Relaxed structures from a DFT study of CO2 adsorbed on Si(111), with one CH3 on each top Si atom

They can include metastable forms and reference structures, such as a clean host or a free molecule. Learned potentials proposed many of the starting structures, and made any amorphous part.

A slab (C10H36O2Si54), relaxed in r2SCAN+rVV10 with the first 27 atoms held:
102
Lattice="11.531 0 0 -5.7655 9.9862 0 0 0 28" pbc="T T F"
H 1.919 1.111 5
H 5.762 1.111 5
H 9.606 1.111 5
H -0.003 4.44 5
H 3.841 4.44 5
H 7.684 4.44 5
H -1.925 7.769 5
H 1.919 7.769 5
H 5.762 7.769 5
Si 1.922 1.11 6.495
Si 5.766 1.11 6.495
Si 9.609 1.11 6.495
Si 0 4.438 6.495
Si 3.844 4.438 6.495
Si 7.687 4.438 6.495
Si -1.922 7.767 6.495
Si 1.922 7.767 6.495
Si 5.766 7.767 6.495
Si 0 0 7.28
Si 3.844 0 7.28
Si 7.687 0 7.28
Si -1.922 3.329 7.28
Si 1.922 3.329 7.28
Si 5.766 3.329 7.28
Si -3.844 6.657 7.28
Si 0 6.657 7.28
Si 3.844 6.657 7.28
Si -0.001 0 9.629
Si 3.843 -0.001 9.628
Si 7.687 0.001 9.629
Si -1.922 3.329 9.629
Si 1.921 3.329 9.629
Si 5.765 3.329 9.629
Si -3.844 6.658 9.628
Si 0 6.658 9.629
Si 3.843 6.658 9.629
Si -0.001 2.219 10.415
Si 3.843 2.218 10.413
Si 7.687 2.219 10.415
Si -1.921 5.548 10.415
Si 1.922 5.548 10.414
Si 5.766 5.548 10.413
Si -3.844 8.876 10.414
Si 0 8.877 10.415
Si 3.844 8.877 10.415
Si -0.001 2.218 12.764
Si 3.841 2.218 12.762
Si 7.688 2.219 12.765
Si -1.923 5.547 12.765
Si 1.918 5.549 12.764
Si 5.767 5.548 12.763
Si -3.845 8.875 12.764
Si -0.002 8.876 12.765
Si 3.844 8.876 12.765
Si 3.842 4.44 13.546
Si 1.921 1.107 13.555
Si 5.765 1.11 13.553
Si 9.609 1.109 13.556
Si -0.001 4.437 13.557
Si 7.688 4.438 13.558
Si -1.923 7.766 13.556
Si 1.922 7.768 13.555
Si 5.766 7.766 13.556
C 1.919 1.106 15.459
C 5.766 1.116 15.461
C 9.61 1.109 15.462
C 0.007 4.439 15.463
C 3.864 4.422 15.453
C 7.696 4.441 15.463
C -1.92 7.771 15.462
C 1.924 7.767 15.462
C 5.767 7.762 15.462
H 0.908 0.98 15.849
H 4.75 1.017 15.849
H 6.192 2.047 15.842
H 4.505 3.61 15.8
H 0.416 5.374 15.85
H 8.11 5.374 15.849
H 2.534 0.296 15.854
H 6.36 0.29 15.856
H 10.214 0.288 15.853
H 8.597 0.997 15.854
H 2.313 2.043 15.855
H 10.019 2.042 15.853
H 0.614 3.62 15.852
H 8.3 3.62 15.854
H -1.004 4.325 15.858
H 2.864 4.267 15.861
H 6.688 4.332 15.865
H 4.257 5.358 15.855
H 2.529 6.946 15.851
H 6.372 6.941 15.851
H -1.311 6.954 15.854
H 4.754 7.647 15.852
H -2.932 7.654 15.855
H 0.912 7.653 15.854
H -1.516 8.707 15.85
H 2.333 8.7 15.852
H 6.174 8.695 15.855
O 3.717 2.175 18.334
C 4.725 2.751 18.358
O 5.732 3.326 18.386

A slab (C10H36O2Si54), relaxed in r2SCAN+rVV10 with the first 27 atoms held:
102
Lattice="11.531 0 0 -5.7655 9.9862 0 0 0 28" pbc="T T F"
H 1.919 1.111 5
H 5.762 1.111 5
H 9.606 1.111 5
H -0.003 4.44 5
H 3.841 4.44 5
H 7.684 4.44 5
H -1.925 7.769 5
H 1.919 7.769 5
H 5.762 7.769 5
Si 1.922 1.11 6.495
Si 5.766 1.11 6.495
Si 9.609 1.11 6.495
Si 0 4.438 6.495
Si 3.844 4.438 6.495
Si 7.687 4.438 6.495
Si -1.922 7.767 6.495
Si 1.922 7.767 6.495
Si 5.766 7.767 6.495
Si 0 0 7.28
Si 3.844 0 7.28
Si 7.687 0 7.28
Si -1.922 3.329 7.28
Si 1.922 3.329 7.28
Si 5.766 3.329 7.28
Si -3.844 6.657 7.28
Si 0 6.657 7.28
Si 3.844 6.657 7.28
Si -0.001 0 9.629
Si 3.844 0 9.629
Si 7.686 0 9.628
Si -1.922 3.329 9.629
Si 1.922 3.329 9.629
Si 5.765 3.329 9.629
Si -3.844 6.658 9.629
Si 0 6.657 9.629
Si 3.843 6.658 9.628
Si 0 2.219 10.414
Si 3.844 2.219 10.414
Si 7.687 2.219 10.413
Si -1.922 5.548 10.414
Si 1.922 5.548 10.415
Si 5.765 5.549 10.412
Si -3.843 8.877 10.414
Si 0 8.876 10.415
Si 3.843 8.877 10.414
Si 0 2.218 12.764
Si 3.844 2.218 12.764
Si 7.687 2.217 12.762
Si -1.919 5.549 12.764
Si 1.922 5.548 12.765
Si 5.766 5.549 12.762
Si -3.844 8.877 12.764
Si 0 8.876 12.765
Si 3.843 8.876 12.764
Si 7.69 4.437 13.546
Si 1.922 1.109 13.556
Si 5.766 1.108 13.557
Si 9.609 1.109 13.555
Si 0.001 4.437 13.555
Si 3.845 4.437 13.552
Si -1.922 7.767 13.556
Si 1.923 7.767 13.556
Si 5.765 7.768 13.555
C 1.923 1.112 15.462
C 5.766 1.103 15.462
C 9.606 1.113 15.461
C 0 4.439 15.461
C 3.852 4.437 15.461
C 7.665 4.431 15.452
C -1.923 7.763 15.462
C 1.926 7.766 15.462
C 5.767 7.773 15.459
H 10.013 2.049 15.849
H 4.444 3.603 15.843
H 6.641 4.285 15.8
H 4.277 5.367 15.846
H 6.164 8.713 15.846
H 2.527 0.293 15.854
H 6.367 0.279 15.85
H 10.211 0.295 15.856
H 0.91 1 15.853
H 4.753 0.993 15.854
H 8.593 1 15.851
H 2.332 2.047 15.85
H 6.177 2.032 15.861
H 0.605 3.62 15.854
H 8.277 3.623 15.856
H -1.013 4.326 15.851
H 2.84 4.339 15.857
H 0.407 5.374 15.851
H 8.032 5.375 15.858
H -1.318 6.943 15.851
H 2.536 6.949 15.851
H 6.381 6.964 15.856
H -2.936 7.648 15.852
H 0.915 7.648 15.855
H 4.757 7.648 15.855
H -1.517 8.697 15.856
H 2.331 8.702 15.852
O 5.793 5.664 18.328
O 5.786 3.343 18.383
C 5.79 4.503 18.354

A slab (C10H36O2Si54), relaxed in r2SCAN+rVV10 with the first 27 atoms held:
102
Lattice="11.531 0 0 -5.7655 9.9862 0 0 0 28" pbc="T T F"
H 1.919 1.111 5
H 5.762 1.111 5
H 9.606 1.111 5
H -0.003 4.44 5
H 3.841 4.44 5
H 7.684 4.44 5
H -1.925 7.769 5
H 1.919 7.769 5
H 5.762 7.769 5
Si 1.922 1.11 6.495
Si 5.766 1.11 6.495
Si 9.609 1.11 6.495
Si 0 4.438 6.495
Si 3.844 4.438 6.495
Si 7.687 4.438 6.495
Si -1.922 7.767 6.495
Si 1.922 7.767 6.495
Si 5.766 7.767 6.495
Si 0 0 7.28
Si 3.844 0 7.28
Si 7.687 0 7.28
Si -1.922 3.329 7.28
Si 1.922 3.329 7.28
Si 5.766 3.329 7.28
Si -3.844 6.657 7.28
Si 0 6.657 7.28
Si 3.844 6.657 7.28
Si -0.001 -0.001 9.628
Si 3.844 0 9.629
Si 7.687 0 9.629
Si -1.923 3.329 9.629
Si 1.921 3.329 9.629
Si 5.765 3.329 9.629
Si -3.844 6.658 9.629
Si 0 6.658 9.629
Si 3.844 6.657 9.628
Si 0 2.218 10.412
Si 3.844 2.219 10.414
Si 7.687 2.219 10.415
Si -1.922 5.548 10.414
Si 1.923 5.548 10.413
Si 5.766 5.548 10.415
Si -3.843 8.877 10.414
Si 0 8.877 10.415
Si 3.844 8.876 10.414
Si -0.002 2.218 12.762
Si 3.844 2.219 12.764
Si 7.687 2.218 12.764
Si -1.925 5.549 12.764
Si 1.923 5.548 12.763
Si 5.765 5.547 12.765
Si -3.845 8.876 12.765
Si 0 8.876 12.765
Si 3.843 8.875 12.764
Si -0.001 4.439 13.546
Si 1.922 1.11 13.551
Si 5.766 1.108 13.556
Si 9.608 1.107 13.555
Si 3.844 4.437 13.557
Si 7.687 4.436 13.557
Si -1.922 7.767 13.555
Si 1.922 7.765 13.556
Si 5.765 7.766 13.556
C 1.923 1.116 15.46
C 5.766 1.109 15.462
C 9.607 1.107 15.46
C 0.02 4.422 15.453
C 3.852 4.441 15.462
C 7.694 4.438 15.463
C -1.919 7.766 15.461
C 1.923 7.762 15.462
C 5.768 7.77 15.462
H 0.907 1.018 15.847
H 8.596 0.982 15.849
H 2.35 2.046 15.84
H 0.659 3.608 15.802
H 4.267 5.373 15.849
H 8.103 5.373 15.85
H -1.314 6.945 15.85
H 6.171 8.707 15.85
H 2.516 0.289 15.854
H 6.37 0.288 15.852
H 10.221 0.295 15.854
H 4.754 0.997 15.853
H 6.175 2.042 15.852
H 10.003 2.043 15.855
H 4.454 3.619 15.854
H 8.301 3.619 15.852
H -0.98 4.268 15.861
H 2.843 4.334 15.864
H 6.683 4.324 15.858
H 0.415 5.356 15.855
H 2.529 6.941 15.85
H 6.377 6.954 15.854
H 0.911 7.646 15.852
H -2.931 7.652 15.853
H 4.756 7.653 15.855
H -1.51 8.7 15.852
H 2.331 8.695 15.854
O -0.092 2.162 18.331
C 0.918 2.734 18.355
O 1.927 3.306 18.383

A slab (C10H36O2Si54), relaxed in r2SCAN+rVV10 with the first 27 atoms held:
102
Lattice="11.531 0 0 -5.7655 9.9862 0 0 0 28" pbc="T T F"
H 1.919 1.111 5
H 5.762 1.111 5
H 9.606 1.111 5
H -0.003 4.44 5
H 3.841 4.44 5
H 7.684 4.44 5
H -1.925 7.769 5
H 1.919 7.769 5
H 5.762 7.769 5
Si 1.922 1.11 6.495
Si 5.766 1.11 6.495
Si 9.609 1.11 6.495
Si 0 4.438 6.495
Si 3.844 4.438 6.495
Si 7.687 4.438 6.495
Si -1.922 7.767 6.495
Si 1.922 7.767 6.495
Si 5.766 7.767 6.495
Si 0 0 7.28
Si 3.844 0 7.28
Si 7.687 0 7.28
Si -1.922 3.329 7.28
Si 1.922 3.329 7.28
Si 5.766 3.329 7.28
Si -3.844 6.657 7.28
Si 0 6.657 7.28
Si 3.844 6.657 7.28
Si 11.525 0.003 9.628
Si -1.925 3.333 9.626
Si 1.916 3.338 9.634
Si 5.766 3.325 9.623
Si -3.839 6.667 9.621
Si 0.014 6.652 9.64
Si 3.832 6.655 9.634
Si -1.927 9.979 9.625
Si 1.919 9.985 9.627
Si -0.005 2.222 10.412
Si 3.838 2.216 10.391
Si 7.688 2.217 10.409
Si -1.921 5.554 10.405
Si 5.769 5.551 10.379
Si -3.852 8.881 10.419
Si -0.003 8.875 10.412
Si 3.84 8.875 10.415
Si 1.93 5.542 10.484
Si 3.84 2.189 12.734
Si -1.922 5.556 12.749
Si 5.795 5.56 12.716
Si -0.013 2.226 12.759
Si 7.685 2.216 12.756
Si -3.855 8.882 12.773
Si -0.007 8.872 12.76
Si 3.832 8.875 12.765
Si 1.918 5.542 12.877
Si 5.764 1.107 13.545
Si 3.905 4.41 13.487
Si 7.696 4.437 13.537
Si 5.753 7.76 13.547
Si 1.905 1.12 13.551
Si 9.604 1.107 13.554
Si -0.035 4.43 13.589
Si -1.932 7.771 13.554
Si 1.911 7.79 13.59
O 4.324 4.231 15.159
C 5.719 1.175 15.447
C 7.662 4.44 15.441
C 5.719 7.664 15.448
C 9.595 1.112 15.461
C 1.888 1.159 15.454
C -0.22 4.414 15.474
C -1.952 7.801 15.459
C 1.869 7.93 15.481
H -1.263 4.249 15.741
H 0.885 0.944 15.829
H 4.697 1.056 15.81
H 8.574 1.079 15.843
H 2.174 2.147 15.821
H 6.08 2.147 15.786
H 8.213 3.589 15.845
H 6.629 4.37 15.781
H 8.104 5.352 15.846
H 6.422 6.912 15.807
H 4.721 7.385 15.793
H -2.971 7.704 15.836
H -1.545 8.743 15.831
H 2.19 8.924 15.793
H 10.128 0.246 15.857
H 2.57 0.42 15.877
H 6.333 0.396 15.897
H 10.072 2.012 15.852
H 0.392 3.639 15.933
H 0.108 5.362 15.898
H -1.356 6.989 15.878
H 2.512 7.189 15.949
H 0.857 7.763 15.856
H 5.982 8.62 15.905
O 2.506 4.97 16.239
C 3.625 4.508 16.259
H 4.773 3.182 17.486
C 4.381 4.199 17.518
H 5.238 4.872 17.598
H 3.732 4.332 18.379
